Relaxed point defects in Ca2PtO4 (Cmmm)

Each is one defect in a periodic cell, named by the atoms that it adds and removes. Nearby atoms may have rearranged, and its site needn't be the most stable one. Unless it was free, the lattice is the bulk crystal's, which may come from another functional.

One O vacancy (Ca18O35Pt9, charge +2), loosely relaxed in r2SCAN:
62
Lattice="0 0 9.6875 0 -9.2119 3.2292 10.1726 -4.6059 0" pbc="T T T"
O 10.17 -7.172 1.612
O 6.797 -6.657 1.613
Pt 6.793 -4.598 1.61
O 3.37 -2.052 1.611
Ca 8.34 -11.476 3.148
Ca 1.832 -6.865 3.148
O 2.088 -9.182 3.231
O 4.652 -9.219 3.223
O 8.909 -9.226 3.233
Ca 5.131 -6.926 3.226
Ca 8.48 -6.888 3.216
O 1.264 -4.616 3.233
O 5.512 -4.615 3.227
O 8.075 -4.58 3.223
Ca 1.692 -2.279 3.217
Ca 5.038 -2.325 3.224
O 6.79 -11.74 4.84
Pt 3.379 -9.204 4.84
O 3.384 -7.135 4.839
O 6.805 -6.663 4.839
Pt -0.001 -4.6 4.841
Pt 6.789 -4.608 4.844
O 0.002 -2.489 4.848
O 3.369 -2.053 4.84
O 2.094 -9.183 6.449
Ca 8.341 -11.473 6.532
O 4.66 -9.223 6.458
O 8.907 -9.229 6.451
Ca 1.83 -6.864 6.531
Ca 5.133 -6.938 6.452
Ca 8.482 -6.903 6.472
O 1.265 -4.621 6.451
O 5.511 -4.626 6.454
O 8.071 -4.606 6.456
Ca 1.702 -2.302 6.473
Ca 5.065 -2.316 6.455
O 0.001 -6.678 8.01
O 6.763 -11.754 8.086
Pt 3.382 -9.211 8.071
Pt 10.172 -9.225 8.07
O 3.41 -7.145 8.084
O 6.796 -6.662 8.074
Pt 6.791 -4.609 8.068
O 0 -2.568 8.075
O 3.376 -2.054 8.078
Ca 8.491 -11.541 9.683
O 2.103 -9.208 9.685
O 4.659 -9.225 9.683
O 8.905 -9.233 9.689
Ca 1.684 -6.931 9.683
Ca 5.108 -6.917 9.686
Ca 8.481 -6.9 9.687
O 1.265 -4.623 9.689
O 5.522 -4.608 9.684
O 8.085 -4.582 9.687
Ca 1.678 -2.283 9.687
Ca 5.039 -2.322 9.69
O 6.763 -11.754 11.283
Pt 3.381 -9.213 11.297
O 3.409 -7.145 11.282
Pt 0 -4.616 11.304
O 0.001 -6.669 11.361

One Ca vacancy (Ca17O36Pt9, charge -2), relaxed in r2SCAN:
62
Lattice="0 0 9.6875 0 -9.2119 3.2292 10.1726 -4.6059 0" pbc="T T T"
Pt 10.136 -9.196 1.617
O 10.167 -7.098 1.624
O 6.781 -6.672 1.61
Pt 6.781 -4.606 1.61
O 3.395 -2.115 1.595
Ca 8.653 -11.57 3.226
Ca 5.12 -11.504 3.225
O 2.176 -9.233 3.224
O 4.728 -9.213 3.223
O 8.836 -9.213 3.226
Ca 4.911 -6.857 3.222
Ca 8.442 -6.921 3.224
O 1.215 -4.584 3.224
O 5.499 -4.602 3.223
O 8.061 -4.593 3.228
Ca 1.683 -2.314 3.216
Ca 5.06 -2.314 3.213
O 6.782 -11.753 4.838
Pt 3.427 -9.229 4.831
Pt 10.138 -9.194 4.831
O 6.785 -6.665 4.839
Pt 6.775 -4.606 4.839
O 0 -2.488 4.825
O 3.382 -2.099 4.839
O 10.05 -11.217 4.933
O 3.515 -7.204 4.931
Ca 1.696 -6.91 6.273
O 2.124 -9.221 6.439
Ca 8.504 -6.886 6.443
O 1.268 -4.596 6.44
O 8.066 -4.586 6.448
Ca 8.446 -11.47 6.479
O 4.707 -9.244 6.486
O 8.857 -9.176 6.486
Ca 5.116 -6.957 6.478
O 5.495 -4.628 6.458
Ca 1.695 -2.303 6.454
Ca 5.058 -2.327 6.463
O 6.728 -11.747 8.069
Pt 3.395 -9.221 8.067
Pt 10.168 -9.204 8.07
O 3.385 -7.164 8.067
O 0.005 -6.655 8.069
O 6.834 -6.678 8.066
Pt 6.786 -4.608 8.067
O 0.007 -2.508 8.067
O 3.39 -2.12 8.082
O 4.707 -9.25 9.65
Ca 8.446 -11.468 9.658
O 2.124 -9.222 9.697
O 8.855 -9.181 9.651
Ca 5.117 -6.956 9.657
Ca 8.502 -6.9 9.693
O 1.267 -4.597 9.697
O 5.5 -4.62 9.679
O 8.062 -4.612 9.684
Ca 1.705 -2.291 9.69
Ca 1.695 -6.908 9.864
O 10.049 -11.221 11.204
O 3.514 -7.208 11.202
O 6.777 -11.761 11.296
Pt 3.428 -9.232 11.304

One Ca vacancy (Ca17O36Pt9, charge -1, atomic moments summing to 0.9 μB), relaxed in r2SCAN:
62
Lattice="0 0 9.6875 0 -9.2119 3.2292 10.1726 -4.6059 0" pbc="T T T"
Pt 10.153 -9.21 1.623
O 6.777 -6.672 1.609
Pt 6.781 -4.606 1.61
O 0 -2.521 1.62
O 3.389 -2.087 1.599
Ca 8.644 -11.586 3.226
Ca 5.135 -11.501 3.227
O 2.188 -9.229 3.225
O 4.713 -9.201 3.225
O 8.85 -9.224 3.224
Ca 8.428 -6.924 3.223
Ca 4.92 -6.84 3.223
O 1.204 -4.589 3.223
O 5.5 -4.597 3.222
O 8.062 -4.596 3.227
Ca 1.678 -2.295 3.22
Ca 5.062 -2.321 3.216
O 6.786 -11.753 4.839
Pt 3.41 -9.215 4.826
Pt 10.153 -9.207 4.826
O 10.171 -7.124 4.826
O 6.782 -6.663 4.84
Pt 6.776 -4.604 4.839
O 3.374 -2.097 4.837
O 10.058 -11.211 4.935
O 3.506 -7.209 4.933
Ca 1.696 -6.907 6.3
O 2.113 -9.216 6.437
Ca 8.502 -6.874 6.446
O 1.276 -4.597 6.439
O 8.065 -4.584 6.448
Ca 8.443 -11.478 6.48
O 4.672 -9.245 6.465
O 8.888 -9.173 6.465
Ca 5.12 -6.95 6.48
O 5.497 -4.629 6.458
Ca 1.695 -2.303 6.453
Ca 5.06 -2.339 6.46
O 6.732 -11.743 8.069
Pt 3.382 -9.223 8.067
O 3.384 -7.169 8.068
O 6.831 -6.683 8.067
O 0.007 -6.649 8.068
Pt 0.008 -4.595 8.068
Pt 6.786 -4.61 8.068
O 0.015 -2.51 8.07
O 3.392 -2.09 8.081
Ca 8.443 -11.475 9.656
O 4.674 -9.252 9.671
O 2.115 -9.221 9.698
O 8.891 -9.18 9.67
Ca 5.12 -6.947 9.656
Ca 8.5 -6.892 9.691
O 1.277 -4.602 9.699
O 5.499 -4.617 9.679
O 8.061 -4.616 9.685
Ca 1.712 -2.312 9.686
Ca 1.695 -6.911 9.836
O 10.057 -11.216 11.203
O 3.506 -7.215 11.201
O 6.78 -11.763 11.296
Pt 3.411 -9.219 11.311

One Pt vacancy (Ca18O36Pt8, charge -4), loosely relaxed in r2SCAN:
62
Lattice="0 0 9.6875 0 -9.2119 3.2292 10.1726 -4.6059 0" pbc="T T T"
Pt 10.152 -9.193 1.614
O 10.154 -7.118 1.62
O 6.81 -6.642 1.612
Pt 6.8 -4.587 1.615
O 3.395 -2.442 1.612
O 4.92 -9.202 2.875
Ca 8.478 -11.51 3.224
O 8.859 -9.212 3.231
Ca 8.478 -6.912 3.229
O 1.241 -4.609 3.228
O 5.543 -4.608 3.23
O 8.097 -4.612 3.227
Ca 1.781 -2.208 3.179
Ca 5.013 -11.39 3.285
Ca 1.778 -7.014 3.282
Ca 5.003 -7.008 3.28
O 6.809 -11.724 4.846
O 10.147 -11.31 4.841
Pt 10.155 -9.234 4.844
O 10.147 -7.18 4.847
O 3.389 -6.776 4.847
O 6.802 -6.703 4.839
Pt 6.803 -4.627 4.845
O 3.391 -2.09 4.89
Ca 5.006 -11.416 6.407
Ca 1.77 -7.038 6.404
Ca 5.001 -7.037 6.402
Ca 8.479 -11.525 6.463
O 8.848 -9.231 6.455
Ca 8.446 -6.939 6.461
O 1.245 -4.626 6.471
O 5.541 -4.627 6.469
O 8.115 -4.621 6.456
Ca 1.673 -2.252 6.459
O 1.866 -9.226 6.811
O 4.925 -9.224 6.816
O 3.392 -2.089 8.032
O 6.806 -11.785 8.076
O 10.149 -11.276 8.078
Pt 3.393 -9.218 8.128
Pt 10.139 -9.216 8.074
O 10.148 -7.156 8.066
O 3.394 -7.128 8.113
O 6.808 -6.667 8.08
Pt 6.817 -4.607 8.072
Ca 5.1 -11.471 9.688
Ca 8.479 -11.517 9.688
O 1.993 -9.212 9.686
O 4.792 -9.216 9.687
O 8.84 -9.201 9.69
Ca 1.686 -6.957 9.687
Ca 5.112 -6.963 9.688
Ca 8.511 -6.883 9.686
O 1.243 -4.59 9.677
O 5.539 -4.59 9.675
O 8.108 -4.592 9.691
Ca 1.784 -2.18 9.744
Pt 3.392 -9.211 11.245
O 6.808 -11.759 11.297
O 10.152 -11.248 11.299
O 3.393 -7.127 11.256
O 1.861 -9.205 12.559

One Pt vacancy (Ca18O36Pt8, charge -3, atomic moments summing to 0.9 μB), loosely relaxed in r2SCAN:
62
Lattice="0 0 9.6875 0 -9.2119 3.2292 10.1726 -4.6059 0" pbc="T T T"
Pt 10.156 -9.197 1.615
O 10.158 -7.124 1.618
O 6.802 -6.648 1.612
Pt 6.798 -4.59 1.616
O 3.394 -2.412 1.613
O 4.898 -9.204 2.861
Ca 8.478 -11.511 3.224
O 8.865 -9.212 3.23
Ca 8.478 -6.912 3.229
O 1.249 -4.609 3.228
O 5.536 -4.607 3.23
O 8.091 -4.611 3.228
Ca 1.772 -2.242 3.178
Ca 5.021 -11.428 3.285
Ca 1.769 -6.978 3.282
Ca 5.012 -6.975 3.28
O 6.804 -11.728 4.846
O 10.152 -11.305 4.841
Pt 10.157 -9.231 4.842
O 10.153 -7.174 4.846
O 3.39 -6.805 4.846
O 6.798 -6.698 4.84
Pt 6.8 -4.624 4.844
O 3.391 -2.082 4.879
Ca 5.015 -11.45 6.407
Ca 1.762 -7.002 6.402
Ca 5.009 -6.997 6.403
Ca 8.48 -11.524 6.462
O 8.858 -9.228 6.456
Ca 8.448 -6.936 6.461
O 1.252 -4.623 6.468
O 5.533 -4.623 6.468
O 8.104 -4.619 6.457
Ca 1.672 -2.273 6.458
O 1.887 -9.224 6.826
O 4.899 -9.222 6.827
O 3.392 -2.082 8.042
O 6.799 -11.779 8.076
O 10.157 -11.278 8.078
Pt 3.393 -9.217 8.097
Pt 10.146 -9.216 8.074
O 10.156 -7.155 8.067
O 3.392 -7.135 8.103
O 6.8 -6.668 8.08
Pt 6.81 -4.607 8.073
Ca 5.1 -11.492 9.687
Ca 8.479 -11.517 9.688
O 2.062 -9.212 9.688
O 4.723 -9.215 9.688
O 8.852 -9.204 9.689
Ca 1.686 -6.935 9.687
Ca 5.112 -6.942 9.688
Ca 8.508 -6.886 9.686
O 1.251 -4.593 9.679
O 5.531 -4.594 9.677
O 8.098 -4.595 9.69
Ca 1.775 -2.219 9.743
O 6.8 -11.757 11.298
O 10.159 -11.254 11.299
Pt 3.393 -9.212 11.279
O 3.393 -7.134 11.268
O 1.886 -9.206 12.548

One interstitial O atom (Ca18O37Pt9, charge -2), relaxed in r2SCAN:
64
Lattice="0 0 9.6875 0 -9.2119 3.2292 10.1726 -4.6059 0" pbc="T T T"
O 6.784 -6.675 1.626
Pt 0.044 -4.597 1.607
Pt 6.782 -4.588 1.618
O 0.023 -2.528 1.608
O 3.375 -2.04 1.592
O 1.995 -9.201 3.132
O 1.389 -4.613 3.137
Ca 5.072 -11.493 3.239
Ca 8.493 -11.496 3.236
O 4.597 -9.18 3.244
O 8.963 -9.188 3.243
Ca 1.694 -6.908 3.22
Ca 5.065 -6.843 3.237
Ca 8.528 -6.838 3.24
O 5.5 -4.511 3.225
O 8.069 -4.521 3.225
Ca 1.776 -2.346 3.22
O 6.794 -11.762 4.792
Pt 3.231 -9.192 4.814
O 3.36 -7.126 4.831
O 0.028 -6.663 4.833
O 6.781 -6.643 4.763
Pt 0.154 -4.597 4.816
Pt 6.784 -4.601 4.846
O 0.034 -2.537 4.823
O 3.366 -2.049 4.851
O 4.388 -9.183 6.439
O 9.161 -9.222 6.44
Ca 5.041 -2.356 6.449
Ca 8.333 -11.259 6.476
Ca 5.324 -11.155 6.48
O 1.933 -9.216 6.452
O 6.77 -9.182 6.516
Ca 5.259 -7.17 6.456
Ca 8.259 -7.225 6.457
Ca 1.702 -6.897 6.451
O 5.497 -4.675 6.465
O 8.069 -4.681 6.467
O 1.451 -4.58 6.455
Ca 1.623 -2.242 6.453
Pt 3.242 -9.2 8.08
O 3.37 -7.135 8.072
O 0.03 -6.671 8.071
O 6.776 -6.627 8.135
Pt 0.143 -4.604 8.08
Pt 6.783 -4.598 8.073
O 0.002 -2.544 8.073
O 3.368 -2.058 8.067
O 6.791 -11.771 8.154
Ca 8.498 -11.558 9.685
O 4.605 -9.217 9.654
O 8.959 -9.223 9.658
Ca 1.7 -6.888 9.681
Ca 5.073 -6.908 9.68
Ca 8.487 -6.911 9.683
O 5.487 -4.591 9.691
O 8.078 -4.594 9.688
Ca 1.691 -2.289 9.679
O 2.008 -9.185 9.755
O 1.384 -4.593 9.753
O 6.779 -11.718 11.292
Pt 3.347 -9.2 11.291
O 3.385 -7.129 11.293
O 0.008 -6.667 11.297

One interstitial O atom (Ca18O37Pt9, charge -1, atomic moments summing to 0.9 μB), loosely relaxed in r2SCAN:
64
Lattice="0 0 9.6875 0 -9.2119 3.2292 10.1726 -4.6059 0" pbc="T T T"
O 6.783 -6.681 1.62
Pt 0.029 -4.598 1.613
Pt 6.783 -4.597 1.61
O 0.019 -2.531 1.611
O 3.393 -2.044 1.607
Ca 5.082 -11.497 3.229
Ca 8.486 -11.502 3.226
O 2.05 -9.201 3.19
O 4.625 -9.184 3.242
O 8.938 -9.194 3.241
Ca 1.694 -6.904 3.227
Ca 5.075 -6.854 3.227
Ca 8.508 -6.858 3.23
O 1.337 -4.605 3.195
O 8.07 -4.55 3.221
O 5.499 -4.529 3.22
Ca 1.751 -2.325 3.226
O 6.795 -11.772 4.798
Pt 3.299 -9.193 4.83
O 3.375 -7.127 4.838
O 0.013 -6.666 4.84
O 6.777 -6.638 4.78
Pt 0.086 -4.599 4.832
Pt 6.784 -4.595 4.84
O 0.011 -2.537 4.837
O 3.379 -2.048 4.845
Ca 8.323 -7.104 6.449
Ca 5.192 -7.046 6.448
Ca 8.391 -11.376 6.462
Ca 5.252 -11.292 6.462
O 2.002 -9.209 6.454
O 4.493 -9.183 6.454
O 6.764 -9.191 6.455
O 9.061 -9.224 6.456
Ca 1.702 -6.895 6.455
O 8.069 -4.66 6.461
O 1.383 -4.585 6.456
O 5.496 -4.645 6.458
Ca 1.642 -2.258 6.455
Ca 5.056 -2.335 6.45
O 6.793 -11.762 8.129
Pt 3.301 -9.198 8.077
O 3.381 -7.131 8.071
O 10.17 -7.146 8.073
O 0.019 -6.669 8.071
O 6.775 -6.629 8.114
Pt 0.087 -4.603 8.079
Pt 6.782 -4.592 8.069
O 3.374 -2.054 8.071
Ca 8.49 -11.547 9.685
O 2.055 -9.19 9.719
O 4.624 -9.21 9.668
O 8.94 -9.218 9.671
Ca 1.699 -6.892 9.683
Ca 5.079 -6.9 9.684
Ca 8.483 -6.904 9.684
O 1.339 -4.594 9.717
O 5.492 -4.591 9.686
O 8.073 -4.598 9.682
Ca 1.696 -2.291 9.684
O 6.781 -11.721 11.29
Pt 3.364 -9.198 11.3
O 3.383 -7.128 11.298
O 0.01 -6.667 11.3

One interstitial O atom (Ca18O37Pt9, charge -3, atomic moments summing to 0.9 μB), loosely relaxed in r2SCAN:
64
Lattice="0 0 9.6875 0 -9.2119 3.2292 10.1726 -4.6059 0" pbc="T T T"
O 6.786 -6.664 1.625
Pt 0.035 -4.594 1.611
Pt 6.782 -4.581 1.614
O 0.02 -2.52 1.609
O 3.381 -2.042 1.587
O 1.987 -9.201 3.107
O 1.41 -4.607 3.103
Ca 5.072 -11.481 3.233
Ca 8.492 -11.48 3.232
O 4.651 -9.179 3.198
O 8.929 -9.181 3.219
Ca 1.696 -6.905 3.221
Ca 5.066 -6.854 3.233
Ca 8.531 -6.84 3.237
O 5.496 -4.508 3.22
O 8.07 -4.515 3.218
Ca 1.78 -2.329 3.222
O 6.793 -11.755 4.786
Pt 3.226 -9.19 4.798
O 3.362 -7.119 4.823
O 0.028 -6.666 4.823
O 6.782 -6.641 4.763
Pt 0.169 -4.598 4.797
Pt 6.783 -4.597 4.843
O 0.035 -2.535 4.816
O 3.36 -2.05 4.865
O 9.203 -9.224 6.446
Ca 8.259 -7.262 6.449
Ca 5.252 -7.198 6.448
O 1.489 -4.584 6.435
Ca 5.035 -2.351 6.446
Ca 8.334 -11.23 6.469
Ca 5.319 -11.128 6.47
O 1.895 -9.212 6.474
O 4.348 -9.183 6.451
O 6.776 -9.19 6.477
Ca 1.702 -6.897 6.454
O 5.496 -4.679 6.465
O 8.071 -4.682 6.465
Ca 1.615 -2.256 6.457
O 6.787 -11.766 8.149
Pt 3.223 -9.2 8.11
O 3.366 -7.131 8.088
O 0.029 -6.678 8.083
O 6.776 -6.641 8.129
Pt 0.155 -4.608 8.105
Pt 6.783 -4.606 8.069
O 0.005 -2.544 8.088
O 3.372 -2.065 8.071
Ca 8.497 -11.546 9.682
O 4.638 -9.222 9.69
O 8.909 -9.222 9.711
Ca 1.696 -6.892 9.686
Ca 5.073 -6.922 9.679
Ca 8.491 -6.921 9.681
O 5.484 -4.593 9.688
O 8.081 -4.594 9.684
Ca 1.694 -2.291 9.683
O 1.984 -9.189 9.802
O 1.398 -4.595 9.793
O 6.778 -11.733 11.288
Pt 3.357 -9.202 11.296
O 3.39 -7.128 11.294
O 0.002 -6.667 11.302

One interstitial Pt atom (Ca18O36Pt10, charge +2), loosely relaxed in r2SCAN:
64
Lattice="0 0 9.6875 0 -9.2119 3.2292 10.1726 -4.6059 0" pbc="T T T"
O 10.171 -7.141 1.615
O 6.775 -6.684 1.599
Pt 0.003 -4.594 1.61
Pt 6.784 -4.622 1.612
O 3.402 -2.039 1.611
Ca 5.099 -11.496 3.223
Ca 8.483 -11.517 3.218
O 4.685 -9.207 3.196
O 8.887 -9.227 3.192
Ca 8.446 -6.967 3.221
Ca 1.702 -6.887 3.223
Ca 5.093 -6.932 3.217
O 8.051 -4.687 3.231
O 5.516 -4.641 3.227
Ca 5.049 -2.405 3.219
Ca 1.671 -2.245 3.229
O 2.148 -9.2 3.274
O 1.255 -4.58 3.274
O 6.797 -11.794 4.839
O 10.171 -11.268 4.833
Pt 3.445 -9.196 4.826
Pt 10.124 -9.207 4.823
O 10.151 -7.153 4.838
O 3.405 -7.134 4.834
Pt 6.783 -4.591 4.839
O 3.413 -2.031 4.843
O 6.769 -6.642 4.863
Ca 8.547 -11.688 6.448
O 5.515 -4.499 6.447
O 8.787 -9.254 6.459
O 2.195 -9.182 6.456
Pt 6.783 -9.199 6.458
O 4.779 -9.142 6.455
Ca 1.697 -6.894 6.455
Ca 8.516 -6.781 6.46
Ca 5.021 -6.709 6.459
O 1.196 -4.606 6.454
O 8.049 -4.544 6.452
Ca 1.72 -2.331 6.452
O 6.797 -11.753 8.045
O 10.161 -11.263 8.077
Pt 3.442 -9.188 8.085
Pt 10.121 -9.202 8.085
O 3.394 -7.127 8.077
O 10.163 -7.147 8.071
O 6.769 -6.601 8.07
Pt 6.78 -4.559 8.068
O 3.394 -2.046 8.066
O 2.138 -9.21 9.636
O 1.245 -4.591 9.638
Ca 8.472 -11.465 9.692
Ca 5.119 -11.431 9.686
O 4.676 -9.17 9.718
O 8.879 -9.19 9.715
Ca 1.691 -6.904 9.687
Ca 5.081 -6.88 9.691
Ca 8.466 -6.901 9.687
O 5.516 -4.582 9.685
O 8.048 -4.603 9.682
Ca 1.696 -2.29 9.685
O 6.79 -11.711 11.31
Pt 3.388 -9.199 11.3
O 3.382 -7.137 11.301
O 0.011 -6.655 11.297

One interstitial Pt atom (Ca18O36Pt10, charge +1, atomic moments summing to 1 μB), loosely relaxed in r2SCAN:
64
Lattice="0 0 9.6875 0 -9.2119 3.2292 10.1726 -4.6059 0" pbc="T T T"
O 6.776 -6.716 1.602
Pt 0.004 -4.594 1.61
Pt 6.784 -4.643 1.603
O 0 -2.53 1.614
O 3.401 -2.043 1.612
Ca 5.104 -11.5 3.225
Ca 8.474 -11.52 3.221
O 4.687 -9.208 3.194
O 8.882 -9.229 3.195
Ca 8.441 -6.964 3.225
Ca 1.701 -6.888 3.224
Ca 5.101 -6.931 3.221
O 5.505 -4.651 3.225
O 8.062 -4.689 3.227
Ca 5.059 -2.423 3.221
Ca 1.672 -2.246 3.229
O 2.137 -9.199 3.273
O 1.259 -4.579 3.273
O 6.794 -11.808 4.845
O 10.17 -11.275 4.835
Pt 3.444 -9.193 4.825
Pt 10.124 -9.213 4.825
O 10.154 -7.151 4.841
O 3.403 -7.129 4.836
Pt 6.782 -4.592 4.84
O 3.411 -2.033 4.84
O 6.769 -6.651 4.864
Ca 8.531 -11.694 6.45
O 2.188 -9.183 6.454
O 4.792 -9.153 6.454
Pt 6.783 -9.2 6.454
O 8.775 -9.245 6.456
Ca 1.697 -6.894 6.455
Ca 8.506 -6.763 6.46
Ca 5.035 -6.703 6.459
O 1.202 -4.606 6.456
O 5.503 -4.496 6.452
O 8.059 -4.534 6.456
Ca 1.719 -2.33 6.453
O 6.797 -11.746 8.045
O 10.162 -11.268 8.074
Pt 3.443 -9.184 8.082
Pt 10.12 -9.205 8.087
O 3.396 -7.121 8.074
O 10.164 -7.142 8.07
O 6.771 -6.588 8.065
Pt 6.779 -4.539 8.078
O 3.392 -2.05 8.066
O 2.135 -9.21 9.635
O 1.256 -4.591 9.637
Ca 8.464 -11.466 9.689
Ca 5.124 -11.433 9.683
O 4.682 -9.168 9.715
O 8.877 -9.189 9.716
Ca 1.692 -6.902 9.686
Ca 5.09 -6.877 9.689
Ca 8.461 -6.896 9.685
O 5.499 -4.582 9.687
O 8.064 -4.602 9.681
Ca 1.696 -2.289 9.684
O 6.788 -11.68 11.308
Pt 3.388 -9.197 11.299
O 3.382 -7.131 11.3
O 0.011 -6.66 11.298

O in place of one Ca atom (Ca17O37Pt9, charge -2), loosely relaxed in r2SCAN:
63
Lattice="0 0 9.6875 0 -9.2119 3.2292 10.1726 -4.6059 0" pbc="T T T"
Ca 5.107 -2.315 0.018
Pt 10.09 -9.194 1.628
O 10.149 -7.095 1.639
O 6.773 -6.669 1.604
Pt 6.773 -4.606 1.615
O 3.378 -2.133 1.611
O 2.864 -6.308 2.125
Ca 8.631 -11.565 3.24
O 4.701 -9.231 3.247
O 8.791 -9.211 3.237
Ca 8.407 -6.927 3.227
O 1.157 -4.569 3.24
O 5.505 -4.593 3.234
O 8.056 -4.588 3.233
Ca 1.66 -2.32 3.23
Ca 5.032 -2.326 3.227
O 2.153 -9.279 3.255
Ca 4.834 -6.79 3.255
Pt 10.092 -9.192 4.843
O 10.147 -7.093 4.829
O 6.763 -6.66 4.841
Pt 6.771 -4.604 4.845
O 6.76 -11.755 4.851
O 10.024 -11.217 4.949
Pt 3.41 -9.251 4.862
O 3.358 -2.114 4.858
O 3.503 -7.234 4.983
Ca 1.672 -6.916 6.291
Ca 8.5 -6.878 6.437
O 1.227 -4.604 6.449
Ca 8.419 -11.462 6.49
O 4.692 -9.26 6.514
O 2.112 -9.229 6.473
O 8.809 -9.171 6.495
Ca 5.115 -6.981 6.482
O 5.489 -4.647 6.462
O 8.06 -4.577 6.456
Ca 5.034 -2.364 6.468
Ca 1.664 -2.321 6.458
O 6.703 -11.748 8.076
O 10.145 -11.257 8.083
Pt 3.38 -9.235 8.097
Pt 10.124 -9.202 8.076
O 3.397 -7.178 8.097
O 10.166 -7.111 8.072
O 6.86 -6.682 8.054
Pt 6.78 -4.609 8.069
O 3.365 -2.174 8.101
Ca 5.222 -6.986 9.594
Ca 8.405 -11.451 9.66
O 4.691 -9.286 9.687
O 2.103 -9.244 9.723
O 8.807 -9.164 9.655
Ca 8.529 -6.873 9.7
O 1.208 -4.6 9.697
O 5.493 -4.643 9.682
O 8.05 -4.603 9.687
Ca 1.694 -2.339 9.716
Ca 1.658 -6.875 9.896
O 3.633 -7.337 11.088
O 9.982 -11.215 11.203
O 6.744 -11.77 11.305
Pt 3.399 -9.315 11.335

O in place of one Ca atom (Ca17O37Pt9, charge -4), loosely relaxed in r2SCAN:
63
Lattice="0 0 9.6875 0 -9.2119 3.2292 10.1726 -4.6059 0" pbc="T T T"
O 10.148 -7.109 1.624
O 3.346 -2.098 1.623
O 6.711 -6.681 1.657
Pt 6.635 -4.606 1.709
O 2.747 -6.45 2.178
O 8.156 -4.58 3.11
Ca 8.552 -11.6 3.242
O 2.155 -9.308 3.243
O 4.701 -9.283 3.244
O 8.797 -9.214 3.238
Ca 8.426 -6.886 3.233
Ca 4.811 -6.75 3.217
O 1.17 -4.573 3.228
Ca 1.659 -2.314 3.228
Ca 5.03 -2.338 3.219
O 5.412 -4.579 3.382
Pt 10.105 -9.199 4.835
O 6.823 -6.657 4.824
Pt 6.918 -4.589 4.775
O 0.005 -2.521 4.824
O 6.721 -11.739 4.888
O 10.021 -11.232 4.924
Pt 3.412 -9.244 4.853
O 3.363 -2.094 4.866
O 3.534 -7.218 4.987
O 8.616 -4.557 5.855
Ca 1.686 -6.909 6.272
Ca 8.53 -6.704 6.449
O 1.25 -4.594 6.44
O 5.65 -4.633 6.367
Ca 8.447 -11.483 6.495
O 2.108 -9.214 6.467
O 4.693 -9.242 6.505
O 8.834 -9.134 6.484
Ca 5.18 -6.943 6.467
Ca 5.099 -2.378 6.466
Ca 1.663 -2.31 6.458
O 6.75 -11.719 8.048
Pt 3.388 -9.216 8.092
Pt 10.134 -9.179 8.071
O 3.383 -7.156 8.073
O 10.167 -7.076 8.098
O 6.849 -6.709 8.064
O 0.014 -6.605 8.066
Pt 6.784 -4.621 8.073
O 3.365 -2.216 8.079
O 8.82 -9.192 9.648
Ca 5.146 -6.737 9.598
Ca 8.437 -11.611 9.657
O 4.696 -9.264 9.675
O 2.109 -9.248 9.714
Ca 8.454 -6.874 9.706
O 1.219 -4.614 9.702
Ca 5.075 -2.495 9.704
Ca 1.692 -2.357 9.714
O 7.89 -4.622 9.797
Ca 1.635 -6.895 9.89
O 4.941 -4.643 10.319
O 3.592 -7.378 11.092
O 9.969 -11.229 11.227
O 6.749 -11.761 11.311
Pt 3.415 -9.349 11.322
Pt 10.089 -9.21 11.312

O in place of one Ca atom (Ca17O37Pt9, charge -1, atomic moments summing to 0.9 μB), loosely relaxed in r2SCAN:
63
Lattice="0 0 9.6875 0 -9.2119 3.2292 10.1726 -4.6059 0" pbc="T T T"
Pt 10.108 -9.21 1.634
O 10.149 -7.13 1.636
O 6.765 -6.67 1.606
Pt 6.772 -4.607 1.616
O 3.371 -2.109 1.616
O 2.849 -6.294 2.137
Ca 8.613 -11.583 3.243
Ca 5.115 -11.525 3.247
O 4.691 -9.224 3.246
O 8.806 -9.223 3.237
Ca 8.392 -6.927 3.227
O 1.14 -4.582 3.236
O 5.505 -4.589 3.235
O 8.057 -4.593 3.232
Ca 1.658 -2.3 3.232
Ca 5.037 -2.329 3.229
O 2.155 -9.27 3.258
Ca 4.858 -6.785 3.253
Pt 10.113 -9.209 4.836
O 10.147 -7.126 4.829
O 6.762 -6.659 4.843
Pt 6.772 -4.602 4.846
O 6.766 -11.755 4.852
Pt 3.398 -9.242 4.852
O 3.35 -2.111 4.853
O 10.027 -11.212 4.951
O 3.495 -7.243 4.972
Ca 1.674 -6.921 6.314
Ca 8.497 -6.863 6.44
O 1.238 -4.607 6.448
Ca 8.418 -11.476 6.493
O 4.667 -9.26 6.496
O 2.102 -9.229 6.466
O 8.854 -9.17 6.469
Ca 5.114 -6.974 6.481
O 5.49 -4.646 6.462
O 8.059 -4.577 6.457
Ca 5.035 -2.366 6.467
Ca 1.67 -2.317 6.461
O 6.707 -11.743 8.077
O 10.151 -11.25 8.085
Pt 3.37 -9.235 8.092
Pt 10.138 -9.199 8.075
O 3.388 -7.18 8.092
O 10.171 -7.116 8.075
O 6.853 -6.688 8.054
Pt 6.778 -4.612 8.07
O 3.366 -2.155 8.102
Ca 5.21 -6.975 9.596
Ca 8.401 -11.463 9.658
O 4.667 -9.281 9.69
O 2.1 -9.242 9.722
O 8.849 -9.164 9.681
Ca 8.518 -6.865 9.697
O 1.219 -4.602 9.699
O 5.492 -4.64 9.683
O 8.049 -4.609 9.688
Ca 1.698 -2.337 9.71
Ca 1.665 -6.882 9.874
O 3.615 -7.324 11.105
O 9.987 -11.204 11.203
O 6.749 -11.772 11.306
Pt 3.391 -9.306 11.336
